Relaxed structures from a DFT study of Zr in place of Hf at the 180° domain wall on (010) in polar orthorhombic (Pca21) HfO2

They can include metastable forms and reference structures, such as a clean host or a free molecule. Learned potentials proposed many of the starting structures, and made any amorphous part.

The defect with the wall at one place (Hf55O112Zr), relaxed in r2SCAN+rVV10:
168
Lattice="5.0433 5.2312 0 -5.0433 5.2312 0 0.0001 0.0002 35.0619" pbc="T T T"
O -1.219 1.367 0.225
O -3.741 6.479 0.225
O 1.302 6.479 0.225
O -1.219 6.598 0.225
Hf 0.08 2.795 1.151
Hf -2.442 5.051 1.151
Hf 2.602 5.051 1.151
Hf 0.08 8.026 1.151
O -3.091 3.281 2.109
O 1.952 3.282 2.11
O -0.569 4.564 2.109
O -0.569 9.795 2.109
O -0.559 1.947 2.88
O -3.08 5.899 2.88
O 1.963 5.899 2.88
O -0.559 7.178 2.88
Hf 0.101 0.174 3.837
Hf 0.101 5.405 3.837
Hf -2.42 7.671 3.837
Hf 2.623 7.671 3.837
O -1.162 3.848 4.792
O -3.683 3.997 4.792
O 1.36 3.997 4.792
O -1.162 9.08 4.792
O -1.163 1.23 5.21
O -1.163 6.461 5.21
O -3.684 6.615 5.21
O 1.359 6.615 5.21
Hf 0.098 2.786 6.164
Hf -2.424 5.059 6.164
Hf 2.619 5.059 6.165
Hf 0.098 8.018 6.165
O -3.107 3.3 7.143
O 1.936 3.3 7.143
O -0.586 4.545 7.143
O -0.586 9.776 7.143
O -0.584 1.93 7.873
O -3.106 5.915 7.873
O 1.937 5.915 7.873
O -0.584 7.161 7.873
Hf 0.1 0.171 8.85
Hf 0.1 5.401 8.85
Hf -2.422 7.675 8.85
Hf 2.622 7.675 8.85
O -1.16 3.841 9.812
O -3.682 4.004 9.812
O 1.361 4.003 9.811
O -1.16 9.072 9.811
O -1.16 1.226 10.22
O -1.16 6.457 10.22
O -3.682 6.619 10.22
O 1.361 6.62 10.22
Hf 0.1 2.785 11.182
Hf -2.422 5.06 11.181
Hf 2.621 5.059 11.182
Hf 0.1 8.017 11.181
O -3.108 3.3 12.161
O 1.935 3.301 12.16
O -0.587 4.544 12.161
O -0.587 9.776 12.161
O -0.586 1.929 12.888
O -3.109 5.915 12.888
O 1.935 5.916 12.888
O -0.587 7.16 12.887
Hf 0.099 0.17 13.867
Hf 0.098 5.402 13.865
Hf -2.423 7.675 13.866
Hf 2.621 7.676 13.867
O -1.162 3.843 14.829
O -3.683 4.002 14.829
O 1.359 4.003 14.827
O -1.163 9.073 14.826
O -1.161 1.227 15.238
O -1.16 6.459 15.236
O -3.682 6.619 15.238
O 1.361 6.619 15.237
Hf 0.1 2.788 16.198
Hf -2.42 5.06 16.198
Hf 2.616 5.06 16.196
Hf 0.098 8.016 16.197
O -3.112 3.306 17.181
O 1.937 3.301 17.178
O -0.582 4.551 17.174
O -0.59 9.779 17.166
O -0.589 1.941 17.906
O -3.092 5.922 17.907
O 1.941 5.918 17.908
O -0.579 7.167 17.91
Zr 0.096 0.166 18.883
Hf 0.1 5.403 18.886
Hf -2.422 7.675 18.888
Hf 2.621 7.678 18.888
O -1.158 3.848 19.842
O 1.361 4.002 19.844
O -3.676 3.995 19.853
O -1.165 9.069 19.855
O -1.163 1.24 20.267
O -1.156 6.463 20.261
O -3.675 6.618 20.268
O 1.363 6.612 20.261
Hf 0.104 2.791 21.218
Hf -2.415 5.057 21.219
Hf 2.624 5.057 21.219
Hf 0.106 8.018 21.221
O -3.076 3.284 22.178
O 1.963 3.287 22.179
O -0.556 4.564 22.175
O -0.557 9.793 22.177
O -0.565 1.95 22.948
O -3.087 5.898 22.948
O 1.953 5.898 22.947
O -0.568 7.181 22.949
Hf 0.083 0.18 23.905
Hf 0.082 5.412 23.907
Hf -2.44 7.668 23.905
Hf 2.605 7.667 23.907
O 1.304 3.865 24.832
O -1.217 3.983 24.831
O 3.826 3.984 24.832
O 1.305 9.095 24.831
O -1.187 1.248 25.286
O -1.188 6.479 25.286
O -3.709 6.6 25.286
O 1.334 6.599 25.285
Hf 0.034 2.796 26.21
Hf -2.488 5.052 26.211
Hf 2.556 5.051 26.211
Hf 0.034 8.028 26.211
O -1.84 3.281 27.167
O -4.363 4.567 27.167
O 0.681 4.566 27.168
O -1.84 8.512 27.168
O 0.672 1.948 27.942
O -1.85 5.899 27.942
O 3.193 5.899 27.942
O 0.672 7.18 27.942
Hf 0.015 0.176 28.898
Hf 0.015 5.407 28.898
Hf -2.507 7.671 28.898
Hf 2.537 7.672 28.898
O 1.278 3.854 29.845
O -1.243 3.993 29.845
O 3.8 3.993 29.845
O 1.278 9.085 29.845
O -1.244 1.377 30.273
O -3.765 6.47 30.274
O 1.278 6.47 30.273
O -1.244 6.609 30.274
Hf 0.015 2.792 31.221
Hf -2.507 5.056 31.22
Hf 2.536 5.056 31.22
Hf 0.015 8.023 31.22
O -1.85 3.283 32.177
O -4.372 4.564 32.177
O 0.672 4.564 32.177
O -1.85 8.514 32.177
O 0.68 1.951 32.951
O -1.842 5.896 32.951
O 3.202 5.896 32.951
O 0.68 7.182 32.951
Hf 0.033 0.18 33.907
Hf 0.032 5.411 33.907
Hf -2.489 7.666 33.907
Hf 2.554 7.666 33.907
O -1.19 3.863 34.833
O -3.711 3.983 34.833
O 1.332 3.983 34.833
O -1.19 9.094 34.833
